Relaxed point defects in NaAg3TiTe4 (P-43m)

Each is one defect in a periodic cell, named by the atoms that it adds and removes. Nearby atoms may have rearranged, and its site needn't be the most stable one. Unless it was free, the lattice is the bulk crystal's, which may come from another functional.

One Te vacancy (Ag18Na6Te23Ti6, charge +2), relaxed in r2SCAN+rVV10:
53
Lattice="-6.5317 -6.5317 6.5317 -6.5317 6.5317 6.5317 -6.5317 0 -13.0635" pbc="T T T"
Te -8.357 1.706 -8.259
Ag -9.441 -2.921 -6.846
Na -6.479 0.061 -6.595
Ag -9.889 3.286 -6.569
Na -12.927 -6.375 -6.396
Te -8.21 -1.719 -4.772
Te -11.358 1.706 -4.842
Ag -13.097 3.265 -3.377
Ag -9.829 0.02 -3.304
Ag -3.254 -0.025 -3.273
Ti -9.823 3.216 -3.302
Ag -6.54 3.228 -3.257
Ti -9.539 -3.083 -3.034
Ag -13.392 -2.912 -2.915
Te -4.803 -1.747 -1.759
Te -14.785 1.706 -1.819
Te -8.297 1.707 -1.752
Te -11.382 4.747 -1.769
Te -8.196 -4.803 -1.664
Te -11.291 -1.739 -1.7
Na -13.109 0.04 0.026
Na -6.533 -0.018 -0.014
Ag -9.835 3.237 -0.03
Ag -9.799 -3.304 0.05
Te -14.789 -1.801 1.688
Te -8.252 -1.766 1.739
Te -11.32 1.696 1.727
Te -4.84 1.744 1.713
Te -8.307 4.771 1.695
Te -11.326 -4.822 1.758
Ag -3.296 -0.014 3.175
Ti -9.798 3.245 3.247
Ag -6.582 3.253 3.232
Ti -9.776 -3.297 3.281
Ag -6.556 -3.331 3.265
Ag -9.792 -0.035 3.255
Ag -13.022 3.22 3.255
Ti -3.348 3.272 3.255
Ag -15.984 -0.287 3.59
Te -4.829 -1.726 4.739
Te -8.258 -4.849 4.817
Te -11.323 -1.768 4.774
Te -8.279 1.714 4.772
Te -4.901 4.806 4.787
Ag -9.817 -3.313 6.508
Na -6.579 -0.024 6.497
Ag -9.804 3.255 6.482
Na -12.97 -0.112 6.612
Te -8.35 -1.709 8.244
Te -11.342 1.764 8.224
Te -8.275 4.815 8.174
Ti -9.802 3.279 9.726
Ag -9.907 0.001 9.79

One Te vacancy (Ag18Na6Te23Ti6, charge -2), relaxed in r2SCAN+rVV10:
53
Lattice="-6.5317 -6.5317 6.5317 -6.5317 6.5317 6.5317 -6.5317 0 -13.0635" pbc="T T T"
Ag -9.906 -0.137 -9.65
Te -8.28 1.703 -8.288
Te -11.193 -2.056 -8.006
Na -6.47 0.01 -6.602
Ag -9.795 3.302 -6.548
Na -12.572 -5.827 -6.003
Ag -9.928 -3.949 -5.984
Te -8.244 -1.644 -4.893
Te -11.362 1.716 -4.845
Te -14.573 -2.032 -4.671
Ag -12.541 -3.969 -3.267
Ti -9.822 -3.168 -3.341
Ag -6.607 -3.246 -3.311
Ag -16.167 -0.113 -3.347
Ag -9.764 0.025 -3.258
Ag -3.313 0.021 -3.291
Ag -13.095 3.252 -3.269
Ti -9.85 3.277 -3.332
Te -8.406 -4.862 -1.884
Te -11.31 4.938 -1.938
Te -4.816 -1.76 -1.762
Te -11.41 -1.668 -1.773
Te -8.274 1.831 -1.755
Te -14.844 1.726 -1.689
Ag -9.786 -3.187 -0.074
Na -6.599 0.004 -0.064
Ag -9.89 3.372 -0.09
Na -13.122 -0.027 0.007
Te -11.333 -4.708 1.721
Te -1.714 -1.653 1.714
Te -11.333 1.767 1.697
Te -8.297 4.829 1.691
Te -8.193 -1.794 1.781
Te -14.963 -1.577 1.777
Te -4.846 1.661 1.779
Ag -17.026 0.718 2.746
Ag -13.112 -3.127 3.205
Ag -9.778 0.002 3.23
Ti -9.802 3.278 3.231
Ag -6.521 3.339 3.242
Ti -9.752 -3.293 3.299
Ag -6.437 -3.343 3.338
Ti -3.323 3.23 3.315
Te -8.25 -4.88 4.826
Te -11.268 -1.752 4.832
Te -8.251 1.767 4.765
Na -13.121 0.074 6.42
Na -6.572 -0.159 6.476
Ag -9.766 3.301 6.535
Ag -9.748 -3.324 6.604
Te -11.274 1.657 8.215
Ti -9.744 3.228 9.74
Te -11.352 -1.646 11.339

One Te vacancy (Ag18Na6Te23Ti6, charge +1, atomic moments summing to 0.8 μB), relaxed in r2SCAN+rVV10:
53
Lattice="-6.5317 -6.5317 6.5317 -6.5317 6.5317 6.5317 -6.5317 0 -13.0635" pbc="T T T"
Te -8.372 1.712 -8.272
Ag -9.413 -2.902 -6.85
Na -6.48 0.071 -6.607
Ag -9.897 3.283 -6.565
Na -12.879 -6.348 -6.363
Te -8.186 -1.684 -4.795
Te -11.362 1.7 -4.839
Ag -13.094 3.27 -3.374
Ag -9.833 0.014 -3.296
Ag -3.241 -0.033 -3.262
Ti -9.826 3.215 -3.302
Ag -6.542 3.219 -3.267
Ti -9.574 -3.085 -3.059
Ag -13.399 -2.884 -2.89
Te -4.802 -1.753 -1.762
Te -14.793 1.705 -1.834
Te -8.295 1.708 -1.754
Te -11.375 4.741 -1.763
Te -11.321 -1.707 -1.663
Te -8.176 -4.8 -1.648
Na -13.127 0.045 0.03
Na -6.558 -0.046 -0.024
Ag -9.826 3.226 -0.025
Ag -9.811 -3.309 0.059
Te -14.799 -1.803 1.689
Te -11.314 1.682 1.72
Te -4.858 1.745 1.7
Te -8.303 4.765 1.694
Te -11.32 -4.836 1.766
Te -8.261 -1.766 1.753
Ag -3.299 -0.006 3.16
Ag -13.012 3.214 3.231
Ti -9.803 3.239 3.247
Ag -6.583 3.253 3.24
Ti -3.357 3.271 3.246
Ti -9.774 -3.307 3.281
Ag -6.554 -3.322 3.269
Ag -9.796 -0.034 3.269
Ag -15.955 -0.292 3.623
Te -4.816 -1.722 4.733
Te -8.242 -4.858 4.823
Te -11.33 -1.78 4.771
Te -8.275 1.711 4.78
Te -4.903 4.812 4.786
Ag -9.818 -3.322 6.498
Na -6.569 -0.04 6.499
Ag -9.798 3.257 6.483
Na -12.985 -0.107 6.59
Te -8.357 -1.72 8.236
Te -11.349 1.765 8.217
Te -8.268 4.824 8.169
Ti -9.801 3.279 9.719
Ag -9.91 -0.004 9.776

One Te vacancy (Ag18Na6Te23Ti6, charge -1, atomic moments summing to 0.8 μB), loosely relaxed in r2SCAN+rVV10:
53
Lattice="-6.5317 -6.5317 6.5317 -6.5317 6.5317 6.5317 -6.5317 0 -13.0635" pbc="T T T"
Ti -9.807 3.216 -9.769
Ag -9.868 -0.116 -9.631
Te -8.211 1.715 -8.301
Te -11.235 -2.008 -8.042
Ag -9.759 3.288 -6.558
Na -6.456 -0.002 -6.545
Na -12.623 -5.905 -6.042
Ag -9.985 -3.892 -5.971
Te -8.293 -1.704 -4.947
Te -11.381 1.738 -4.858
Te -14.588 -1.999 -4.695
Ag -12.511 -3.904 -3.375
Ag -6.587 -3.26 -3.34
Ag -16.158 -0.108 -3.316
Ag -9.809 0.01 -3.307
Ag -3.317 0.013 -3.291
Ti -16.299 3.214 -3.266
Ti -9.863 3.295 -3.345
Ti -9.753 -3.166 -3.242
Ag -13.094 3.271 -3.238
Te -11.31 4.991 -1.959
Te -8.358 -4.883 -1.842
Te -4.832 -1.759 -1.763
Te -11.433 -1.703 -1.767
Te -8.318 1.821 -1.796
Te -14.838 1.728 -1.658
Na -6.605 0.029 -0.063
Ag -9.888 3.407 -0.112
Ag -9.79 -3.211 -0.042
Na -13.096 -0.032 0.034
Te -11.348 -4.702 1.746
Te -1.754 -1.698 1.746
Te -11.311 1.772 1.678
Te -8.292 4.824 1.695
Te -8.196 -1.792 1.779
Te -14.989 -1.548 1.765
Te -4.813 1.655 1.788
Ag -16.953 0.715 2.721
Ag -13.136 -3.102 3.211
Ag -9.783 -0.001 3.229
Ti -9.806 3.286 3.232
Ag -6.517 3.315 3.234
Ag -6.46 -3.353 3.332
Ti -9.75 -3.291 3.3
Te -8.254 -4.889 4.827
Te -11.269 -1.758 4.829
Te -8.267 1.773 4.765
Na -6.603 -0.122 6.467
Na -13.081 0.046 6.456
Ag -9.802 3.287 6.541
Ag -9.75 -3.328 6.595
Te -11.262 1.651 8.259
Te -11.32 -1.692 11.318

One Ag vacancy (Ag17Na6Te24Ti6, charge -1), relaxed in r2SCAN+rVV10:
53
Lattice="-6.5317 -6.5317 6.5317 -6.5317 6.5317 6.5317 -6.5317 0 -13.0635" pbc="T T T"
Te -8.275 -1.708 -11.305
Ti -9.793 -3.253 -9.777
Ag -9.792 0.049 -9.733
Te -8.181 1.877 -8.4
Te -11.308 -1.739 -8.22
Na -6.609 0.08 -6.627
Ag -9.802 3.206 -6.586
Ag -9.799 -3.326 -6.476
Na -13.131 -0.053 -6.459
Na -13.001 -6.437 -6.437
Te -8.215 -1.716 -4.816
Te -11.318 1.713 -4.786
Te -11.414 -4.662 -4.659
Te -14.72 -1.851 -4.682
Ti -9.737 -3.26 -3.263
Ag -3.265 0.015 -3.275
Ag -13.063 3.258 -3.27
Ti -9.801 3.273 -3.285
Ag -9.807 -0.05 -3.22
Te -11.407 -1.856 -1.852
Te -11.321 4.82 -1.758
Te -8.225 -4.817 -1.714
Te -4.781 -1.74 -1.744
Te -14.807 1.717 -1.744
Te -8.269 1.753 -1.749
Ag -9.801 -3.212 -0.051
Na -13.003 -0.07 -0.073
Na -6.554 -0.019 -0.033
Ag -9.813 3.277 -0.017
Te -11.313 -4.786 1.701
Te -14.822 -1.745 1.693
Te -8.257 -1.746 1.747
Te -11.328 1.731 1.724
Te -4.838 1.715 1.714
Te -8.277 4.789 1.731
Ag -13.071 -3.265 3.226
Ag -16.331 0.048 3.207
Ti -9.796 -3.273 3.26
Ag -6.527 -3.259 3.308
Ag -9.799 -0.002 3.264
Ag -13.059 3.258 3.264
Ti -9.795 3.256 3.259
Ag -6.536 3.26 3.268
Ti -3.324 3.276 3.26
Te -8.285 -4.789 4.821
Te -11.336 -1.751 4.78
Te -8.271 1.732 4.805
Te -4.85 4.816 4.819
Ag -9.782 3.282 6.546
Ag -9.792 -3.217 6.581
Na -13.029 -0.014 6.558
Te -11.327 1.758 8.28
Ag -9.79 -0.048 9.752

One Ti vacancy (Ag18Na6Te24Ti5, charge -4), loosely relaxed in r2SCAN+rVV10:
53
Lattice="-6.5317 -6.5317 6.5317 -6.5317 6.5317 6.5317 -6.5317 0 -13.0635" pbc="T T T"
Te -8.225 -1.723 -11.272
Ag -9.852 0.009 -9.73
Te -8.24 1.869 -8.419
Te -11.23 -1.796 -8.124
Na -6.13 0.398 -6.982
Na -13.048 -0.042 -6.496
Ag -9.857 3.125 -6.51
Ag -9.71 -3.185 -5.743
Te -7.886 -1.321 -5.163
Te -11.481 -5.034 -4.966
Te -14.713 -1.798 -4.72
Te -11.246 1.505 -4.711
Ag -7.43 -3.166 -3.307
Ag -9.772 -0.95 -3.272
Ag -13.031 3.087 -3.27
Ag -6.569 3.089 -3.274
Ti -9.792 3.158 -3.276
Ag -12.346 -3.196 -3.227
Ag -3.31 0.018 -3.22
Te -4.898 -1.796 -1.823
Te -8.35 1.508 -1.824
Te -11.282 4.682 -1.763
Te -17.849 -1.736 -1.738
Te -14.952 1.846 -1.662
Te -11.684 -1.35 -1.413
Ag -9.862 -3.187 -0.736
Na -6.547 -0.029 -0.041
Ag -9.75 3.109 -0.015
Na -13.405 0.371 0.386
Te -8.352 -1.775 1.604
Te -11.175 -4.691 1.665
Te -4.831 1.721 1.67
Te -8.274 4.79 1.737
Te -14.838 -1.834 1.751
Te -11.395 1.905 1.908
Ag -9.773 0.03 3.177
Ti -3.326 3.283 3.202
Ti -9.762 -3.227 3.269
Ti -3.288 -3.225 3.253
Ag -6.528 -3.056 3.269
Ag -16.309 0.231 3.283
Ag -6.535 3.239 3.278
Ti -9.741 3.289 3.329
Te -11.368 -1.727 4.726
Te -8.225 -4.724 4.802
Te -8.248 1.715 4.865
Te -14.621 1.5 5.007
Na -6.671 6.399 6.398
Ag -9.792 -3.165 6.535
Ag -9.809 3.386 6.517
Na -12.885 -0.159 6.688
Te -11.365 1.819 8.257
Ag -9.752 0.028 9.75

One Ti vacancy (Ag18Na6Te24Ti5, charge -3, atomic moments summing to 0.6 μB), loosely relaxed in r2SCAN+rVV10:
53
Lattice="-6.5317 -6.5317 6.5317 -6.5317 6.5317 6.5317 -6.5317 0 -13.0635" pbc="T T T"
Te -8.289 1.781 -8.323
Te -11.29 -1.763 -8.243
Na -6.457 0.083 -6.639
Na -13.044 -6.497 -6.534
Na -13 -0.075 -6.467
Ag -9.824 3.236 -6.513
Ag -9.757 -3.245 -6.371
Te -11.39 -4.842 -4.868
Te -8.11 -1.606 -4.922
Te -14.804 -1.77 -4.776
Te -11.3 1.666 -4.754
Te -14.769 4.809 -4.791
Ag -12.929 -3.253 -3.258
Ag -6.678 -3.254 -3.273
Ag -9.795 -0.231 -3.264
Ag -3.266 0.007 -3.256
Ag -13.044 3.229 -3.259
Ti -9.797 3.243 -3.264
Ag -6.563 3.227 -3.274
Te -4.792 -1.777 -1.763
Te -8.301 1.665 -1.768
Te -11.289 4.789 -1.754
Te -8.194 -4.855 -1.655
Te -14.844 1.766 -1.729
Te -11.491 -1.602 -1.602
Ag -9.831 -3.249 -0.158
Na -6.58 -0.08 -0.068
Ag -9.779 3.228 -0.009
Na -13.148 0.077 0.096
Te -11.291 -4.76 1.723
Te -8.3 -1.767 1.705
Te -4.848 1.711 1.689
Te -8.255 4.791 1.737
Te -14.846 -1.735 1.764
Te -11.315 1.774 1.795
Ti -3.308 3.257 3.234
Ti -9.801 -3.259 3.266
Ti -3.258 -3.255 3.253
Ag -6.532 -3.22 3.269
Ag -9.769 -0.003 3.267
Ag -3.296 0.002 3.253
Ag -16.336 0.121 3.277
Ag -6.534 3.249 3.269
Ti -9.753 3.251 3.288
Te -8.264 -4.777 4.807
Te -11.354 -1.734 4.781
Te -8.22 1.702 4.839
Te -4.81 4.791 4.791
Ag -9.826 -3.245 6.53
Na -13.064 0.02 6.529
Ag -9.766 3.289 6.529
Te -11.339 1.763 8.25
Ag -9.808 0.009 9.776

One interstitial Te atom (Ag18Na6Te25Ti6, charge -2), relaxed in r2SCAN+rVV10:
55
Lattice="-6.5317 -6.5317 6.5317 -6.5317 6.5317 6.5317 -6.5317 0 -13.0635" pbc="T T T"
Te -8.462 1.678 -8.299
Te -11.352 -1.767 -8.216
Ag -9.641 -3.305 -6.685
Na -6.412 0.262 -6.663
Ag -9.908 3.195 -6.522
Na -12.992 6.504 -6.456
Na -13.026 -0.103 -6.403
Te -8.23 -1.261 -4.853
Te -11.507 -4.682 -4.843
Te -11.424 1.765 -4.717
Ti -9.362 -3.387 -3.683
Ag -13.318 -3.314 -3.278
Ag -13.067 3.488 -3.316
Ag -6.554 3.164 -3.161
Ti -9.827 3.292 -3.244
Ag -9.964 0.016 -3.133
Ag -3.209 -0.015 -3.118
Te -14.797 1.667 -2.125
Te -11.205 -2.088 -1.87
Te -4.842 -1.745 -1.746
Te -8.366 1.739 -1.659
Te -11.308 4.932 -1.746
Te -8.218 -4.671 -1.526
Na -12.692 -0.11 -0.377
Na -6.678 -0.12 -0.056
Ag -9.755 3.457 -0.003
Ag -9.79 -3.265 0.256
Te -14.397 1.592 1.349
Te -14.75 -1.951 1.69
Te -1.842 -1.637 1.686
Te -5.001 1.708 1.722
Te -10.924 1.645 1.755
Te -8.215 4.864 1.821
Te -11.293 -4.843 1.899
Te -8.25 -1.734 1.913
Ag -12.897 3.189 3.127
Ti -3.344 -3.255 3.178
Ag -3.467 -0.018 3.221
Ag -16.22 0.067 3.179
Ti -3.409 3.241 3.243
Ti -9.702 3.269 3.347
Ag -6.576 3.271 3.347
Ti -9.793 -3.278 3.397
Ag -6.558 -3.318 3.394
Ag -9.647 -0.032 3.546
Te -4.839 4.814 4.816
Te -11.382 -1.749 4.856
Te -8.271 -4.808 4.956
Te -8.188 1.783 5.001
Na -13.139 -0.031 6.473
Ag -9.878 3.307 6.549
Ag -9.943 -3.341 6.576
Te -8.423 -1.767 8.239
Te -11.499 1.789 8.185
Ag -10.017 -0.019 9.625

One interstitial Te atom (Ag18Na6Te25Ti6, charge -1, atomic moments summing to 0.7 μB), relaxed in r2SCAN+rVV10:
55
Lattice="-6.5317 -6.5317 6.5317 -6.5317 6.5317 6.5317 -6.5317 0 -13.0635" pbc="T T T"
Te -8.432 1.688 -8.296
Te -11.335 -1.757 -8.244
Na -6.407 0.248 -6.683
Ag -9.693 -3.24 -6.634
Ag -9.895 3.198 -6.51
Na -13.022 -0.103 -6.423
Te -11.435 -4.67 -4.846
Te -8.235 -1.252 -4.826
Te -11.42 1.749 -4.715
Ti -9.433 -3.275 -3.598
Ag -13.309 -3.318 -3.32
Ag -13.089 3.428 -3.285
Ag -3.203 -0.016 -3.177
Ag -6.565 3.154 -3.205
Ti -9.829 3.276 -3.243
Ag -9.967 -0.013 -3.122
Te -14.841 1.663 -2.045
Te -11.239 -2.085 -1.836
Te -4.819 -1.731 -1.755
Te -8.363 1.732 -1.662
Te -11.319 4.896 -1.746
Te -8.197 -4.671 -1.599
Na -12.715 -0.092 -0.365
Na -6.653 -0.109 -0.04
Ag -9.808 3.39 0.015
Na -19.508 -0.023 0.092
Ag -9.734 -3.263 0.235
Te -14.339 1.737 1.284
Te -14.778 -1.905 1.71
Te -1.825 -1.686 1.676
Te -4.966 1.698 1.73
Te -11.284 -4.84 1.85
Te -11.014 1.629 1.801
Te -8.224 4.819 1.789
Te -8.23 -1.729 1.923
Ti -3.346 -3.264 3.166
Ag -3.4 -0.019 3.208
Ag -16.231 0.087 3.185
Ti -3.394 3.242 3.245
Ag -12.939 3.256 3.175
Ti -9.699 3.261 3.345
Ag -6.563 3.262 3.332
Ti -9.785 -3.295 3.381
Ag -6.56 -3.342 3.413
Ag -9.666 -0.036 3.545
Te -11.389 -1.779 4.838
Te -4.839 4.796 4.821
Te -8.28 -4.839 4.949
Te -8.19 1.78 4.985
Na -13.131 -0.042 6.465
Ag -9.894 3.28 6.541
Ag -9.93 -3.34 6.569
Te -8.423 -1.749 8.234
Te -11.499 1.778 8.193
Ag -10.016 -0.014 9.656

One interstitial Ag atom (Ag19Na6Te24Ti6, charge +1), relaxed in r2SCAN+rVV10:
55
Lattice="-6.5317 -6.5317 6.5317 -6.5317 6.5317 6.5317 -6.5317 0 -13.0635" pbc="T T T"
Te -8.305 -1.755 -11.277
Ag -9.814 -0.006 -9.72
Te -11.328 -1.786 -8.22
Te -8.296 1.77 -8.218
Ag -9.799 -3.373 -6.534
Na -13.063 0.001 -6.53
Na -6.533 -0.009 -6.537
Ag -9.798 3.386 -6.531
Te -11.45 -4.81 -4.805
Te -8.264 -1.793 -4.842
Te -11.295 1.769 -4.842
Ti -16.341 -3.252 -3.252
Ti -9.787 -3.297 -3.304
Ag -6.53 -3.265 -3.254
Ag -9.775 -0.008 -3.345
Ag -12.988 3.317 -3.323
Ti -9.78 3.278 -3.285
Ag -13.141 -3.206 -3.209
Ag -16.331 0.004 -3.176
Ag -3.282 0.005 -3.243
Ti -16.334 3.239 -3.229
Ag -6.461 3.191 -3.206
Te -8.279 -4.826 -1.779
Te -11.284 -1.757 -1.789
Te -8.29 1.734 -1.762
Te -11.288 4.819 -1.759
Te -4.806 -1.736 -1.711
Te -14.68 1.719 -1.724
Ag -9.775 -3.286 -0.02
Ag -16.333 -0.001 0.007
Na -12.875 -0.015 0.001
Na -6.527 0.033 0.001
Na -0.185 -0.017 -0.011
Ag -9.774 3.294 -0.006
Te -11.312 -4.803 1.713
Te -14.685 -1.731 1.736
Te -8.257 -1.737 1.707
Te -11.308 1.779 1.737
Te -8.269 4.824 1.745
Te -4.775 1.734 1.761
Ti -9.801 -3.244 3.241
Ag -16.329 0.004 3.168
Ag -9.782 0.006 3.232
Ag -6.602 3.191 3.208
Ag -6.537 -3.258 3.263
Ti -9.792 3.289 3.283
Te -8.29 -4.756 4.79
Te -11.322 -1.706 4.781
Te -8.286 1.729 4.817
Te -4.908 4.803 4.793
Ag -9.821 -3.238 6.534
Na -13.056 0.013 6.534
Ag -9.82 3.251 6.552
Te -8.306 -1.705 8.284
Te -11.322 1.715 8.312

One interstitial Ti atom (Ag18Na6Te24Ti7, charge +4), relaxed in r2SCAN+rVV10:
55
Lattice="-6.5317 -6.5317 6.5317 -6.5317 6.5317 6.5317 -6.5317 0 -13.0635" pbc="T T T"
Te -8.276 -1.718 -11.172
Ti -9.805 -3.278 -9.698
Ag -9.815 0.044 -9.663
Te -11.315 -1.756 -8.196
Te -8.259 1.819 -8.218
Ag -9.786 -3.328 -6.524
Na -6.498 0.039 -6.5
Ag -9.788 3.383 -6.525
Te -11.441 -4.929 -5
Te -8.255 -1.76 -4.848
Te -11.304 1.81 -4.829
Ag -9.753 0.035 -3.377
Ti -9.763 -3.283 -3.349
Ag -13.113 -3.206 -3.275
Ag -12.982 3.331 -3.258
Ti -9.818 3.335 -3.293
Ti -16.281 -3.19 -3.223
Ag -16.228 0.053 -3.167
Ag -3.353 0.127 -3.185
Te -11.295 -1.728 -1.876
Te -8.28 -4.806 -1.83
Te -8.269 1.823 -1.839
Te -4.841 -1.712 -1.692
Te -11.269 4.837 -1.716
Te -17.862 -1.511 -1.58
Te -14.655 1.612 -1.519
Ag -9.717 -3.235 -0.09
Ti -16.311 0.085 0.006
Na -6.522 0.153 0.011
Ag -9.679 3.342 0.011
Na -11.666 -1.179 1.162
Te -14.773 -1.516 1.599
Te -11.298 -4.683 1.694
Te -8.207 -1.712 1.714
Te -11.302 1.828 1.653
Te -8.287 4.952 1.798
Te -4.781 1.828 1.867
Ag -16.405 0.048 3.188
Ag -9.7 0.126 3.204
Ag -13.036 3.27 3.236
Ag -6.621 3.307 3.227
Ag -6.542 -3.258 3.321
Ag -12.966 -3.23 3.323
Ti -9.752 -3.195 3.281
Ti -9.826 3.34 3.263
Te -11.292 -1.59 4.751
Te -8.282 -4.702 4.897
Te -8.288 1.851 4.854
Na -7.926 5.361 5.392
Ag -9.899 -3.191 6.547
Na -13.05 0.093 6.539
Na -6.548 0.054 6.505
Ag -9.861 3.3 6.649
Te -8.301 -1.686 8.263
Te -11.297 1.726 8.387

One interstitial Ti atom (Ag18Na6Te24Ti7, charge +3, atomic moments summing to 0.9 μB), relaxed in r2SCAN+rVV10:
55
Lattice="-6.5317 -6.5317 6.5317 -6.5317 6.5317 6.5317 -6.5317 0 -13.0635" pbc="T T T"
Te -8.267 -1.701 -11.191
Ti -9.797 -3.267 -9.708
Ag -9.816 0.041 -9.671
Te -11.315 -1.751 -8.191
Te -8.261 1.812 -8.215
Ag -9.786 -3.331 -6.522
Na -6.497 0.037 -6.506
Ag -9.787 3.377 -6.524
Te -11.447 -4.872 -4.936
Te -8.256 -1.752 -4.852
Te -11.304 1.804 -4.829
Ag -9.753 0.035 -3.367
Ti -9.771 -3.271 -3.338
Ag -13.117 -3.208 -3.263
Ag -12.981 3.329 -3.267
Ti -9.811 3.328 -3.288
Ti -16.287 -3.198 -3.226
Ag -16.24 0.054 -3.164
Ag -3.34 0.127 -3.187
Te -11.307 -1.711 -1.859
Te -8.273 -4.803 -1.822
Te -8.263 1.809 -1.82
Te -4.833 -1.711 -1.699
Te -11.273 4.843 -1.725
Te -17.876 -1.567 -1.623
Te -14.651 1.665 -1.577
Ag -9.724 -3.229 -0.091
Ti -16.314 0.083 0.008
Na -6.518 0.134 0.01
Ag -9.692 3.341 0.003
Na -11.698 -1.178 1.157
Te -14.763 -1.567 1.644
Te -11.295 -4.686 1.7
Te -8.216 -1.709 1.717
Te -11.311 1.83 1.656
Te -4.782 1.814 1.846
Te -8.289 4.942 1.79
Ag -16.395 0.051 3.19
Ag -9.715 0.123 3.204
Ag -13.044 3.28 3.234
Ag -6.613 3.3 3.222
Ag -12.972 -3.233 3.326
Ti -9.754 -3.196 3.284
Ag -6.534 -3.247 3.318
Ti -9.824 3.336 3.259
Te -11.29 -1.598 4.76
Te -8.29 1.844 4.848
Te -8.272 -4.697 4.892
Na -7.898 5.364 5.381
Na -6.545 0.047 6.518
Na -13.05 0.094 6.54
Ag -9.882 -3.186 6.555
Ag -9.853 3.305 6.645
Te -8.296 -1.679 8.276
Te -11.303 1.729 8.377

Te in place of one Na atom (Ag18Na5Te25Ti6, charge +1), relaxed in r2SCAN+rVV10:
54
Lattice="-6.5317 -6.5317 6.5317 -6.5317 6.5317 6.5317 -6.5317 0 -13.0635" pbc="T T T"
Te -8.319 1.833 -8.191
Ag -9.757 -3.083 -6.633
Na -13.022 -0.064 -6.563
Na -6.549 0.013 -6.604
Ag -9.817 3.394 -6.468
Te -11.05 -4.934 -5.036
Te -8.259 -1.699 -4.783
Te -11.299 1.735 -4.816
Te -14.836 -1.627 -4.738
Ag -13.063 -3.538 -3.554
Ti -9.758 -3.304 -3.322
Ag -3.29 -0.03 -3.306
Ti -16.386 -3.141 -3.18
Ag -9.897 -0.054 -3.246
Ag -12.983 3.224 -3.217
Ti -9.756 3.216 -3.237
Ag -6.498 3.183 -3.13
Te -11.477 -1.925 -1.896
Te -4.833 -1.753 -1.79
Te -8.273 -4.791 -1.726
Te -8.293 1.618 -1.711
Te -14.792 1.781 -1.732
Te -11.276 4.752 -1.69
Te -17.925 -1.625 -1.628
Na -13.05 -0.068 -0.065
Ag -9.89 -3.279 -0.046
Ag -9.795 3.158 0.026
Na -6.428 0.013 0.058
Te -1.037 1.031 1.015
Te -11.354 -4.814 1.74
Te -8.354 -1.7 1.66
Te -8.292 4.755 1.716
Te -14.705 -1.775 1.832
Te -11.339 1.645 1.771
Te -4.857 1.86 1.801
Ag -2.998 0.032 2.988
Ag -6.463 -3.072 3.135
Ti -9.764 -3.303 3.205
Ag -13.077 3.223 3.221
Ti -9.808 3.224 3.249
Ag -16.285 -0.045 3.308
Ag -9.829 -0.062 3.368
Ag -6.566 3.37 3.369
Te -8.023 -4.901 4.506
Te -4.633 -1.546 4.584
Te -8.266 1.718 4.798
Te -11.178 -1.934 4.946
Ag -9.499 -3.509 6.528
Na -13.04 -0.074 6.477
Ag -9.869 3.235 6.457
Te -8.067 4.563 8.058
Te -11.347 1.756 8.239
Ti -9.741 3.256 9.715
Ag -9.872 0.057 9.869

Te in place of one Na atom (Ag18Na5Te25Ti6, charge -1), loosely relaxed in r2SCAN+rVV10:
54
Lattice="-6.5317 -6.5317 6.5317 -6.5317 6.5317 6.5317 -6.5317 0 -13.0635" pbc="T T T"
Ag -9.746 0.021 -9.679
Te -8.252 1.804 -8.183
Ag -9.949 -3.335 -6.511
Na -6.52 -0.007 -6.495
Ag -9.863 3.328 -6.524
Te -8.327 -1.82 -4.86
Te -11.447 -4.918 -4.844
Te -14.775 -1.675 -4.765
Te -11.281 1.668 -4.782
Te -14.505 4.797 -4.372
Ti -9.864 -3.373 -3.333
Ag -13.075 -3.317 -3.315
Ag -6.502 3.211 -3.289
Ti -16.307 -3.218 -3.232
Ag -9.752 -0.069 -3.249
Ti -9.766 3.211 -3.245
Ti -16.282 3.251 -3.182
Ag -3.125 0.074 -3.01
Ag -12.958 2.949 -3.018
Te -4.966 -1.851 -1.86
Te -8.304 -4.883 -1.787
Te -11.336 -1.811 -1.772
Te -8.211 1.679 -1.737
Te -11.298 4.72 -1.688
Te -14.896 1.617 -1.608
Te -1.674 -0.429 -0.468
Ag -9.814 -3.35 -0.034
Na -13.028 -0.101 0.011
Na -6.357 0.026 -0.002
Ag -9.663 3.274 -0.001
Te -8.35 -1.612 1.566
Te -11.275 1.713 1.629
Te -4.684 1.738 1.728
Te -11.22 -4.889 1.821
Te -14.805 -1.771 1.763
Te -8.241 4.827 1.781
Ag -6.413 -3.027 2.918
Ag -13.131 3.119 3.133
Ti -9.783 -3.144 3.197
Ag -16.414 -0.049 3.232
Ag -6.482 3.214 3.237
Ti -9.823 3.267 3.228
Ag -9.808 0.037 3.264
Te -8.032 -4.35 4.737
Te -11.382 -1.683 4.757
Te -4.829 -1.724 4.792
Te -8.292 1.779 4.799
Ag -9.797 -3.123 6.515
Na -6.552 0.033 6.496
Na -13.035 0.055 6.594
Ag -9.605 3.577 6.583
Te -11.164 1.866 8.118
Ag -9.869 0.006 9.771
Te -11.366 -1.707 11.32
